Relaxed structures from a DFT study of a Si dangling bond (backed by three Si, a model of the Pb1 centre) near the interface of SiO2 on Si(001) (model 2)

They can include metastable forms and reference structures, such as a clean host or a free molecule. Learned potentials proposed many of the starting structures, and made any amorphous part.

A reaction's end (H7O84Si167, charge +1), relaxed in r2SCAN:
258
Lattice="12.1738 0 0 0 12.1738 0 0.0833 -0.0539 29.9199" pbc="T T T"
H 0.565 9.314 0.1
Si 8.945 6.875 0.2
Si 7.012 10.742 0.53
O 7.767 7.893 0.639
Si 4.085 5.257 0.651
Si 0.956 0.421 0.822
O 8.483 5.497 0.897
O 3.851 6.809 1.049
H 3.523 1.23 1.124
Si 10.042 2.984 1.088
Si 4.907 1.758 1.209
Si 12.176 4.067 1.215
O 2.08 11.463 1.178
Si 10.91 11.659 1.223
Si 10.964 7.627 1.327
Si 7.281 8.829 1.924
O 3.01 9.115 1.895
Si 6.147 0.053 2.203
Si 8.683 4.545 2.222
Si 1.137 2.335 2.306
Si 4.721 3.759 2.352
Si 3.551 7.656 2.41
Si 11.048 9.678 2.428
Si 9.924 1.133 2.489
Si 12.105 6.016 2.49
Si 2.545 10.58 2.473
Si 6.712 4.248 3.544
Si 5.588 7.988 3.516
Si 7.929 0.646 3.628
Si 9.042 9.127 3.571
Si 4.377 11.499 3.632
Si 2.964 3.001 3.682
Si 1.824 6.679 3.728
Si 10.22 5.452 3.8
Si 0.664 10.218 3.834
Si 11.651 1.801 3.875
Si 6.134 6.112 4.901
Si 3.686 1.162 4.982
Si 7.306 2.458 4.994
Si 9.644 7.338 5.048
Si 4.948 9.705 5.022
Si 8.521 10.973 4.986
Si 10.983 3.651 5.146
Si 2.403 4.827 5.061
Si 0.056 12.099 5.133
Si 1.229 8.427 5.181
Si 4.3 5.472 6.319
Si 1.905 0.555 6.42
Si 5.492 1.819 6.36
Si 9.111 3.036 6.416
Si 7.859 6.69 6.411
Si 11.508 7.88 6.439
Si 3.114 9.089 6.412
Si 6.73 10.336 6.391
Si 10.344 11.525 6.397
Si 0.62 4.268 6.485
Si 6.116 -0.004 7.731
Si 4.891 3.65 7.724
Si 9.748 1.187 7.75
Si 1.253 2.391 7.768
Si 8.508 4.864 7.77
Si 12.146 6.081 7.823
Si 3.686 7.264 7.753
Si 7.291 8.521 7.773
Si 10.942 9.72 7.785
Si 2.492 10.913 7.78
Si 7.932 0.58 9.107
Si 11.59 1.769 9.115
Si 3.072 3.031 9.116
Si 6.695 4.242 9.132
Si 1.838 6.708 9.126
Si 5.472 7.911 9.136
Si 9.116 9.112 9.131
Si 0.628 10.325 9.117
Si 4.309 11.559 9.119
Si 10.324 5.453 9.16
Si 3.679 1.196 10.489
Si 7.298 2.382 10.469
Si 10.95 3.589 10.465
Si 2.447 4.866 10.459
Si 6.108 6.093 10.48
Si 9.733 7.309 10.497
Si 1.231 8.528 10.511
Si 4.88 9.75 10.496
Si 8.537 10.942 10.492
Si 12.201 12.127 10.512
Si 9.125 2.953 11.818
Si 0.607 4.241 11.79
Si 4.279 5.477 11.818
Si 6.706 10.365 11.846
Si 1.868 0.559 11.873
Si 5.492 1.786 11.868
Si 7.917 6.725 11.858
Si 11.551 7.933 11.859
Si 3.05 9.181 11.869
Si 10.371 11.498 11.874
Si 1.257 2.433 13.14
Si 8.507 4.819 13.096
Si 12.129 6.062 13.132
Si 3.694 7.33 13.143
Si 9.719 1.13 13.215
Si 4.91 3.652 13.177
Si 7.36 8.597 13.224
Si 10.985 9.716 13.327
Si 6.041 12.123 13.268
Si 2.437 10.94 13.351
Si 1.806 6.732 14.38
Si 11.606 1.789 14.454
Si 3.089 3.032 14.501
Si 6.747 4.263 14.53
Si 10.277 5.421 14.468
Si 5.523 7.957 14.513
Si 7.877 0.514 14.603
Si 9.142 9.162 14.711
Si 0.604 10.343 14.768
Si 4.273 11.498 14.753
Si 2.549 4.976 15.692
Si 10.977 3.595 15.781
Si 6.357 6.198 15.818
Si 7.406 2.441 15.856
Si 9.408 7.107 15.876
Si 12.154 0.139 16.022
Si 3.671 1.278 15.965
Si 1.162 8.343 15.972
Si 4.864 9.566 16.117
Si 8.492 10.981 16.164
O 7.873 6.647 16.435
Si 0.616 4.478 16.952
Si 4.226 6.028 17.032
Si 11.492 7.284 17.135
Si 5.571 1.984 17.2
Si 9.357 2.602 17.194
Si 10.105 0.273 17.255
Si 1.799 0.902 17.348
Si 3.214 8.22 17.289
Si 6.751 9.954 17.548
O 12.131 5.849 17.601
O 5.317 3.329 18.081
H 2.168 11.942 18.232
O 6.038 0.846 18.253
Si 1.458 2.991 18.513
O 11.339 8.084 18.533
O 9.145 3.37 18.653
Si 4.266 4.394 18.702
O 3 8.532 18.891
O 2.889 3.596 19.037
Si 6.026 11.607 19.023
O 9.898 10.165 19.178
O 8.835 7.84 19.419
Si 7.281 8.385 19.352
Si 10.487 11.654 19.413
O 6.251 7.117 19.49
Si 10.24 8.643 19.553
O 4.53 11.379 19.617
O 0.466 2.916 19.793
O 12.059 11.677 19.865
O 4.871 4.932 20.101
Si 8.905 3.214 20.254
O 7.064 11.697 20.27
O 7.894 1.984 20.511
Si 2.937 8.335 20.5
Si 5.374 6.365 20.65
H 7.062 9.197 20.57
O 9.648 0.073 20.67
O 2.326 0.036 20.802
O 1.438 7.917 20.94
Si 8.117 0.472 21.036
O 10.313 2.903 20.982
O 8.237 4.507 20.975
O 4.067 7.269 20.992
O 10.966 8.662 20.987
Si 3.653 11.278 20.966
Si 11.899 2.752 21.211
O 3.241 9.743 21.213
Si 0.751 12.103 21.18
Si 12.195 7.906 21.722
O 0.162 1.306 21.784
O 11.722 6.366 21.796
O 6.304 6.007 21.936
O 4.553 11.728 22.223
O 0.155 3.851 22.299
Si 7.332 4.797 22.301
O 0.659 10.969 22.303
H 7.929 0.355 22.485
O 6.576 3.426 22.752
Si 12.016 5.286 22.946
O 0.112 8.619 23.186
O 8.236 5.232 23.582
Si 12.216 10.196 23.56
O 1.134 5.814 23.745
Si 4.585 0.017 23.763
O 4.949 1.583 23.753
O 10.705 10.74 23.786
O 10.81 5.291 24.005
Si 6.098 2.649 24.091
O 3.126 11.924 24.416
Si 9.42 4.785 24.597
O 5.694 11.405 24.625
O 9.538 3.172 24.714
O 7.313 1.859 24.834
O 8.197 10.646 24.761
O 6.32 8.882 24.935
O 0.949 10.483 24.881
O 3.22 5.246 25.038
O 5.611 6.352 24.952
Si 9.717 11.1 25.013
O 5.461 3.744 25.088
O 9.655 0.54 25.224
Si 1.632 5.397 25.206
Si 6.717 10.397 25.333
Si 8.822 1.916 25.428
Si 4.733 5.108 25.497
Si 2.372 10.984 25.482
O 0.983 3.947 25.579
Si 6.051 7.607 25.867
O 3.308 9.72 25.872
O 9.205 5.45 26.067
O 10.291 10.193 26.226
O 1.23 6.555 26.277
O 2.869 2.437 26.706
O 7.384 7.251 26.715
Si 1.34 2.939 26.801
O 0.419 1.584 26.861
O 4.863 7.915 26.92
O 2.124 11.761 26.877
O 8.765 2.235 27.014
O 6.662 10.532 26.97
O 4.721 5.168 27.117
H 3.605 2.771 27.23
Si 8.271 6.017 27.252
Si 3.73 8.999 27.264
O 12.002 8.52 27.522
Si 1.067 7.445 27.619
Si 11.114 9.893 27.568
Si 0.891 0.245 27.675
O 7.298 4.816 27.759
O 2.429 8.284 27.905
O 11.982 11.232 27.866
O 5.423 2.924 28.077
O 1.04 3.821 28.116
Si 5.763 4.515 28.145
O 5.501 0.293 28.258
O 4.403 10.054 28.312
Si 5.82 10.865 28.338
O 9.256 0.143 28.486
Si 8.862 1.716 28.521
O 9.141 6.571 28.522
O 9.995 9.779 28.767
O 0.859 6.386 28.86
Si 5.854 1.676 29.029
O 1.285 0.744 29.174
O 7.447 1.825 29.292
Si 1.267 4.851 29.316
O 9.874 2.626 29.399
O 5.473 5.13 29.605
Si 9.369 11.087 29.571
O 2.845 4.751 29.739
H 1.373 9.26 29.849

A reaction's end (H7O84Si167, charge +1), relaxed in HSE06:
258
Lattice="12.1738 0 0 0 12.1738 0 0.0833 -0.0539 29.9199" pbc="T T T"
Si 8.983 6.988 0.156
Si 7.026 10.744 0.546
Si 4.111 5.248 0.666
O 7.742 7.88 0.685
Si 0.953 0.388 0.835
O 8.768 5.612 0.947
Si 10.996 8.096 0.867
Si 10.046 2.991 1.109
O 3.903 6.795 1.082
O 2.049 11.394 1.149
H 3.531 1.223 1.166
Si 4.92 1.749 1.23
Si 0.037 4.012 1.222
Si 10.912 11.681 1.289
H 11.83 6.869 1.49
O 2.988 9.084 1.905
Si 7.279 8.843 1.956
Si 6.16 0.05 2.223
Si 8.758 4.601 2.237
Si 1.167 2.29 2.323
Si 4.749 3.756 2.363
Si 3.576 7.651 2.425
Si 9.916 1.161 2.522
Si 10.974 9.722 2.533
Si 2.534 10.555 2.462
Si 12.161 5.819 2.674
Si 6.746 4.287 3.528
Si 5.593 8.014 3.543
Si 9.004 9.183 3.633
Si 4.367 11.496 3.622
Si 7.926 0.658 3.658
Si 2.984 3 3.69
Si 1.869 6.682 3.767
Si 0.667 10.224 3.847
Si 11.661 1.81 3.89
Si 10.233 5.457 3.877
Si 6.142 6.127 4.907
Si 3.693 1.159 4.985
Si 7.317 2.49 4.991
Si 4.94 9.725 5.039
Si 8.489 10.993 5.036
Si 2.42 4.812 5.088
Si 9.64 7.373 5.074
Si 0.054 12.103 5.146
Si 10.995 3.646 5.186
Si 1.226 8.434 5.198
Si 4.316 5.477 6.33
Si 1.907 0.562 6.425
Si 5.5 1.834 6.356
Si 9.117 3.033 6.435
Si 7.86 6.702 6.421
Si 3.112 9.097 6.423
Si 6.707 10.361 6.424
Si 10.34 11.533 6.413
Si 0.633 4.27 6.512
Si 11.507 7.887 6.456
Si 6.106 0.018 7.746
Si 4.896 3.654 7.73
Si 9.748 1.19 7.766
Si 1.262 2.391 7.783
Si 8.511 4.872 7.774
Si 12.151 6.089 7.834
Si 3.689 7.27 7.756
Si 7.284 8.531 7.78
Si 10.944 9.73 7.796
Si 2.49 10.924 7.787
Si 7.931 0.584 9.115
Si 11.593 1.774 9.121
Si 3.079 3.036 9.123
Si 6.7 4.247 9.134
Si 1.844 6.716 9.13
Si 5.472 7.916 9.141
Si 9.114 9.117 9.133
Si 0.63 10.333 9.122
Si 4.303 11.576 9.125
Si 10.326 5.458 9.164
Si 3.678 1.203 10.497
Si 7.3 2.386 10.468
Si 10.953 3.594 10.464
Si 2.451 4.873 10.459
Si 6.109 6.098 10.479
Si 9.734 7.315 10.494
Si 1.234 8.536 10.51
Si 4.879 9.759 10.491
Si 8.536 10.945 10.492
Si 0.029 12.132 10.514
Si 9.128 2.955 11.812
Si 0.61 4.248 11.783
Si 4.283 5.482 11.814
Si 6.704 10.37 11.838
Si 1.868 0.564 11.872
Si 5.496 1.789 11.866
Si 7.918 6.729 11.852
Si 11.553 7.938 11.852
Si 3.053 9.189 11.863
Si 10.372 11.5 11.869
Si 1.256 2.44 13.13
Si 8.509 4.819 13.082
Si 12.13 6.067 13.121
Si 3.697 7.337 13.132
Si 9.719 1.13 13.205
Si 4.914 3.656 13.167
Si 7.36 8.603 13.211
Si 10.989 9.721 13.319
Si 2.438 10.943 13.344
Si 6.042 12.124 13.26
Si 11.607 1.79 14.436
Si 10.28 5.418 14.45
Si 1.808 6.74 14.362
Si 3.091 3.036 14.482
Si 6.752 4.261 14.516
Si 5.527 7.962 14.498
Si 7.881 0.511 14.589
Si 9.141 9.166 14.693
Si 4.274 11.498 14.741
Si 0.609 10.345 14.758
Si 2.554 4.983 15.664
Si 7.408 2.435 15.838
Si 10.978 3.592 15.761
Si 6.365 6.202 15.791
Si 9.409 7.109 15.846
Si 3.671 1.284 15.943
Si 12.161 0.145 16.002
Si 1.164 8.344 15.959
Si 4.867 9.567 16.103
Si 8.494 10.982 16.148
O 7.878 6.651 16.406
Si 0.621 4.481 16.919
Si 4.234 6.035 16.995
Si 11.489 7.28 17.107
Si 10.113 0.272 17.227
Si 5.568 1.987 17.177
Si 9.358 2.595 17.167
Si 1.8 0.92 17.327
Si 3.217 8.216 17.267
Si 6.749 9.966 17.534
O 12.125 5.846 17.558
O 5.322 3.344 18.036
O 6.01 0.853 18.241
H 2.169 11.971 18.223
Si 1.47 3.011 18.486
O 11.33 8.055 18.514
O 9.136 3.356 18.626
Si 4.279 4.407 18.665
O 3.004 8.504 18.873
O 2.903 3.613 18.995
Si 6.019 11.617 19.012
O 9.942 10.161 19.139
Si 7.283 8.406 19.345
O 8.834 7.865 19.42
Si 10.506 11.655 19.385
O 6.258 7.138 19.488
Si 10.252 8.641 19.537
O 4.535 11.38 19.625
O 0.495 2.949 19.776
O 12.07 11.697 19.85
O 4.884 4.942 20.062
Si 8.916 3.206 20.227
O 7.068 11.704 20.245
O 7.913 1.978 20.505
Si 2.943 8.318 20.481
O 9.652 0.058 20.635
Si 5.384 6.365 20.631
H 7.059 9.226 20.557
O 2.33 0.018 20.809
O 10.333 2.901 20.932
O 1.448 7.903 20.928
Si 8.13 0.463 21.014
O 8.251 4.493 20.961
O 4.074 7.26 20.98
O 10.983 8.66 20.965
Si 3.655 11.264 20.969
Si 11.914 2.769 21.18
O 3.244 9.727 21.189
Si 0.752 12.114 21.172
Si 12.207 7.91 21.71
O 0.184 1.33 21.756
O 11.723 6.377 21.805
O 6.314 5.989 21.911
O 4.544 11.698 22.237
O 0.14 3.862 22.282
Si 7.337 4.779 22.279
O 0.618 11.003 22.308
H 7.951 0.33 22.461
O 6.578 3.412 22.728
Si 12.004 5.287 22.944
O 0.132 8.633 23.166
O 8.234 5.205 23.567
Si 12.218 10.201 23.563
O 4.963 1.571 23.736
Si 4.594 0.009 23.767
O 1.122 5.791 23.751
O 10.703 10.704 23.834
O 10.797 5.287 23.998
Si 6.104 2.645 24.071
O 3.145 11.922 24.437
Si 9.412 4.78 24.594
O 5.709 11.411 24.631
O 9.544 3.172 24.742
O 7.319 1.872 24.83
O 8.192 10.608 24.788
O 5.538 6.361 24.928
O 6.273 8.884 24.947
O 0.964 10.49 24.872
O 3.195 5.179 25.04
Si 9.704 11.083 25.041
O 5.467 3.745 25.057
O 9.634 0.526 25.217
Si 1.617 5.383 25.212
Si 6.704 10.386 25.348
Si 8.822 1.91 25.436
Si 4.713 5.087 25.481
Si 2.374 10.99 25.494
O 0.934 3.964 25.634
Si 5.991 7.598 25.857
O 3.292 9.725 25.911
O 9.181 5.461 26.053
O 1.26 6.582 26.249
O 10.259 10.209 26.286
O 2.857 2.435 26.636
O 7.326 7.224 26.685
Si 1.331 2.921 26.808
O 0.404 1.572 26.882
O 4.818 7.899 26.926
O 2.119 11.776 26.88
O 8.773 2.201 27.026
O 6.648 10.528 26.983
O 4.728 5.144 27.099
H 3.587 2.693 27.203
Si 8.234 6.017 27.231
Si 3.71 8.997 27.297
O 12.002 8.508 27.489
Si 1.073 7.435 27.605
Si 11.125 9.886 27.589
Si 0.89 0.238 27.694
O 7.293 4.799 27.752
O 2.404 8.298 27.944
O 12.004 11.209 27.889
O 5.416 2.904 28.087
Si 5.758 4.494 28.136
O 1.097 3.745 28.168
O 5.48 0.275 28.285
O 4.414 10.029 28.343
Si 5.819 10.853 28.358
O 9.289 0.139 28.526
Si 8.868 1.704 28.539
O 9.08 6.617 28.489
O 0.874 6.327 28.802
O 10.047 9.773 28.838
Si 5.849 1.659 29.04
O 1.275 0.734 29.193
O 7.443 1.793 29.288
Si 1.293 4.827 29.322
O 9.853 2.632 29.425
O 5.477 5.112 29.595
Si 9.395 11.1 29.623
O 2.856 4.762 29.779
H 12.168 8.342 29.853

A reaction's end (H7O84Si167, charge +1), relaxed in HSE06:
258
Lattice="12.1738 0 0 0 12.1738 0 0.0833 -0.0539 29.9199" pbc="T T T"
H 1.281 9.201 0.032
Si 8.923 6.866 0.222
H 0.552 9.284 0.165
Si 7.015 10.738 0.545
Si 4.081 5.258 0.67
O 7.756 7.885 0.67
Si 0.956 0.415 0.841
O 8.481 5.491 0.923
Si 10.033 2.98 1.11
O 3.877 6.807 1.084
H 3.523 1.222 1.173
Si 4.909 1.75 1.236
Si 12.163 4.064 1.234
O 2.075 11.458 1.203
Si 10.913 11.654 1.246
Si 10.938 7.616 1.381
Si 7.277 8.83 1.947
O 3.012 9.112 1.918
Si 6.154 0.046 2.22
Si 8.684 4.541 2.248
Si 1.135 2.333 2.316
Si 4.726 3.756 2.364
Si 3.558 7.658 2.433
Si 9.927 1.128 2.509
Si 12.108 6.005 2.517
Si 11.046 9.681 2.458
Si 2.548 10.576 2.491
Si 5.592 7.995 3.539
Si 7.931 0.644 3.643
Si 6.711 4.245 3.561
Si 9.039 9.128 3.589
Si 4.381 11.497 3.643
Si 2.964 2.999 3.688
Si 1.829 6.681 3.744
Si 10.218 5.454 3.817
Si 11.653 1.803 3.885
Si 0.669 10.216 3.853
Si 6.136 6.112 4.912
Si 3.688 1.162 4.987
Si 7.307 2.456 5.005
Si 4.95 9.709 5.038
Si 8.521 10.973 5
Si 2.405 4.824 5.068
Si 9.64 7.339 5.063
Si 0.057 12.101 5.142
Si 10.983 3.651 5.154
Si 1.229 8.425 5.196
Si 4.301 5.471 6.323
Si 1.907 0.556 6.423
Si 5.492 1.819 6.365
Si 9.114 3.035 6.421
Si 7.857 6.691 6.42
Si 11.506 7.879 6.446
Si 3.116 9.089 6.421
Si 6.732 10.339 6.402
Si 10.346 11.525 6.404
Si 0.621 4.269 6.49
Si 6.116 -0.002 7.734
Si 4.892 3.651 7.725
Si 9.749 1.188 7.751
Si 1.255 2.391 7.768
Si 8.509 4.864 7.771
Si 12.147 6.081 7.826
Si 3.688 7.262 7.754
Si 7.29 8.521 7.777
Si 10.943 9.72 7.788
Si 2.492 10.915 7.781
Si 7.933 0.58 9.104
Si 11.592 1.768 9.111
Si 3.073 3.031 9.113
Si 6.696 4.242 9.129
Si 1.839 6.709 9.123
Si 5.472 7.911 9.135
Si 9.116 9.112 9.13
Si 0.629 10.325 9.114
Si 4.308 11.562 9.116
Si 10.325 5.453 9.159
Si 3.679 1.197 10.483
Si 7.298 2.381 10.461
Si 10.952 3.588 10.457
Si 2.449 4.867 10.452
Si 6.11 6.094 10.474
Si 9.735 7.31 10.491
Si 1.233 8.529 10.505
Si 4.879 9.751 10.489
Si 8.537 10.943 10.485
Si 0.029 12.127 10.504
Si 9.127 2.95 11.804
Si 0.608 4.242 11.777
Si 4.282 5.478 11.807
Si 7.918 6.726 11.848
Si 11.553 7.934 11.849
Si 6.705 10.368 11.833
Si 1.869 0.559 11.862
Si 5.494 1.785 11.858
Si 3.052 9.183 11.859
Si 10.373 11.497 11.863
Si 1.257 2.435 13.123
Si 8.509 4.815 13.077
Si 12.13 6.061 13.116
Si 3.697 7.332 13.127
Si 9.72 1.128 13.2
Si 4.914 3.653 13.16
Si 7.36 8.601 13.205
Si 10.989 9.718 13.314
Si 2.438 10.941 13.337
Si 6.04 12.122 13.255
Si 11.607 1.788 14.432
Si 10.28 5.414 14.446
Si 1.808 6.735 14.356
Si 3.09 3.034 14.476
Si 6.752 4.258 14.51
Si 5.526 7.961 14.492
Si 7.88 0.511 14.584
Si 9.141 9.165 14.688
Si 4.272 11.498 14.738
Si 0.609 10.345 14.753
Si 2.553 4.979 15.661
Si 7.409 2.434 15.834
Si 10.978 3.59 15.76
Si 6.365 6.201 15.784
Si 9.409 7.107 15.839
Si 3.669 1.284 15.94
Si 1.165 8.342 15.949
Si 12.161 0.144 15.998
Si 4.866 9.566 16.099
Si 8.493 10.981 16.142
O 7.878 6.649 16.399
Si 0.621 4.482 16.919
Si 4.235 6.034 16.988
Si 11.489 7.282 17.098
Si 10.111 0.272 17.222
Si 5.568 1.988 17.173
Si 9.357 2.595 17.169
Si 1.798 0.924 17.327
Si 3.216 8.214 17.261
Si 6.748 9.968 17.529
O 12.124 5.848 17.553
O 5.326 3.347 18.03
O 6.01 0.855 18.237
H 2.17 11.972 18.218
Si 1.472 3.017 18.491
O 11.332 8.067 18.5
O 9.135 3.352 18.632
Si 4.284 4.41 18.66
O 2.996 8.496 18.867
O 2.909 3.614 18.991
Si 6.023 11.619 19.007
O 9.943 10.165 19.143
Si 7.287 8.409 19.339
O 8.837 7.864 19.403
Si 10.507 11.66 19.381
O 6.259 7.144 19.486
Si 10.253 8.642 19.527
O 4.54 11.377 19.621
O 0.505 2.97 19.788
O 12.073 11.71 19.841
O 4.89 4.946 20.057
Si 8.92 3.211 20.235
O 7.073 11.71 20.239
O 7.916 1.984 20.52
Si 2.939 8.315 20.476
O 9.657 0.067 20.631
Si 5.386 6.369 20.629
H 7.072 9.23 20.551
O 2.335 0.025 20.798
O 10.34 2.91 20.937
O 1.445 7.898 20.929
Si 8.134 0.465 21.015
O 8.255 4.498 20.969
O 4.073 7.26 20.976
O 10.981 8.65 20.956
Si 3.655 11.263 20.961
Si 11.921 2.781 21.19
O 3.237 9.728 21.177
Si 0.758 12.123 21.162
Si 12.203 7.909 21.709
O 0.192 1.337 21.754
O 11.722 6.376 21.817
O 6.315 5.995 21.911
O 4.542 11.689 22.233
O 0.142 3.867 22.302
Si 7.34 4.789 22.287
O 0.628 11.003 22.291
H 7.954 0.32 22.461
O 6.577 3.425 22.739
Si 12.005 5.294 22.963
O 0.121 8.643 23.16
Si 12.215 10.214 23.548
O 8.236 5.219 23.574
O 4.971 1.562 23.727
Si 4.597 0 23.762
O 1.117 5.812 23.773
O 10.703 10.737 23.804
O 10.797 5.295 24.017
Si 6.094 2.649 24.074
O 3.148 11.927 24.438
Si 9.408 4.792 24.608
O 5.708 11.392 24.622
O 9.535 3.183 24.749
O 7.31 1.884 24.839
O 8.201 10.627 24.79
O 0.961 10.497 24.857
O 5.602 6.348 24.959
O 6.319 8.873 24.96
Si 9.716 11.101 25.027
O 5.425 3.738 25.052
O 3.205 5.261 25.058
O 9.637 0.542 25.218
Si 1.619 5.402 25.232
Si 6.718 10.387 25.349
Si 8.814 1.921 25.441
Si 4.722 5.102 25.492
Si 2.368 10.993 25.487
O 0.979 3.953 25.615
Si 6.032 7.597 25.882
O 3.286 9.726 25.899
O 9.177 5.466 26.071
O 10.3 10.213 26.247
O 1.215 6.559 26.3
O 2.852 2.427 26.73
O 7.351 7.24 26.748
Si 1.331 2.942 26.832
O 0.403 1.594 26.902
O 4.832 7.904 26.917
O 2.101 11.774 26.872
O 8.76 2.212 27.031
O 6.648 10.535 26.983
O 4.728 5.144 27.11
H 3.596 2.749 27.243
Si 8.252 6.013 27.27
Si 3.715 8.995 27.28
O 11.995 8.527 27.543
Si 1.054 7.448 27.639
Si 11.112 9.902 27.589
Si 0.885 0.248 27.696
O 7.291 4.804 27.777
O 2.416 8.284 27.927
O 11.984 11.232 27.896
O 5.412 2.91 28.098
O 1.05 3.825 28.146
Si 5.755 4.499 28.153
O 5.48 0.278 28.29
O 4.406 10.032 28.33
Si 5.813 10.856 28.355
O 9.264 0.146 28.524
Si 8.853 1.711 28.542
O 9.119 6.566 28.545
O 9.995 9.783 28.785
O 0.838 6.39 28.878
Si 5.841 1.662 29.048
O 1.288 0.733 29.195
O 7.434 1.805 29.299
Si 1.252 4.861 29.342
O 9.847 2.632 29.425
O 5.449 5.12 29.604
Si 9.371 11.085 29.597
O 2.821 4.776 29.788
